Relaxed crystal structures

Lu5Tl3 (P63/mcm), relaxed in r2SCAN:
{"group": "P6_3/mcm", "cell": {"a": 8.776, "c": 6.438}, "sites": [["Lu", "4d", "1/3", "2/3", 0], ["Lu", "6g", 0.2358, 0, 0.25], ["Tl", "6g", 0.599, 0, 0.25]]}

Lu3Tl5 (Cmcm), relaxed in r2SCAN:
{"group": "Cmcm", "cell": {"a": 9.876, "b": 7.964, "c": 10.384}, "sites": [["Lu", "4c", 0, 0.6024, 0.25], ["Lu", "8e", 0.2093, 0, 0], ["Tl", "4c", 0, -0.0019, 0.25], ["Tl", "8f", 0, 0.2982, 0.466], ["Tl", "8g", 0.2239, 0.2875, 0.25]]}

LuTl2 (Cmmm), relaxed in r2SCAN:
{"group": "Cmmm", "cell": {"a": 14.452, "b": 4.634, "c": 4.59}, "sites": [["Lu", "4g", 0.3446, 0, 0], ["Tl", "4h", 0.1774, 0, 0.5], ["Tl", "2c", 0.5, 0, 0.5], ["Tl", "2a", 0, 0, 0]]}

LuAuBi (Pnma), relaxed in r2SCAN:
{"group": "Pnma", "cell": {"a": 7.272, "b": 3.516, "c": 11.717}, "sites": [["Lu", "4c", 0.0856, 0.25, 0.7121], ["Au", "4c", 0.1198, 0.25, 0.1351], ["Bi", "4c", 0.7242, 0.25, 0.0669]]}

LuAuPb (Pnma), no spin, relaxed in r2SCAN:
{"group": "Pnma", "cell": {"a": 7.439, "b": 4.581, "c": 8.403}, "sites": [["Lu", "4c", 0.0187, 0.25, 0.7325], ["Au", "4c", 0.1372, 0.25, 0.0854], ["Pb", "4c", 0.729, 0.25, 0.0848]]}

Lu2Tl3 (Fdd2), relaxed in r2SCAN:
{"group": "Fdd2", "cell": {"a": 10.804, "b": 15.326, "c": 6.201}, "sites": [["Lu", "16b", 0.202, 0.0525, 0], ["Tl", "16b", 0.1918, 0.1446, 0.4748], ["Tl", "8a", 0, 0, 0.6616]]}

Lu2ScTl3 (P4/mmm), relaxed in r2SCAN:
{"group": "P4/mmm", "cell": {"a": 3.393, "c": 12.748}, "sites": [["Sc", "1a", 0, 0, 0], ["Lu", "2g", 0, 0, 0.3306], ["Tl", "2h", 0.5, 0.5, 0.1608], ["Tl", "1d", 0.5, 0.5, 0.5]]}

Lu2ScTl3 (Cmmm), relaxed in r2SCAN:
{"group": "Cmmm", "cell": {"a": 14.245, "b": 4.758, "c": 4.326}, "sites": [["Sc", "2a", 0, 0, 0], ["Lu", "4g", 0.336, 0, 0], ["Tl", "2c", 0.5, 0, 0.5], ["Tl", "4h", 0.1655, 0, 0.5]]}
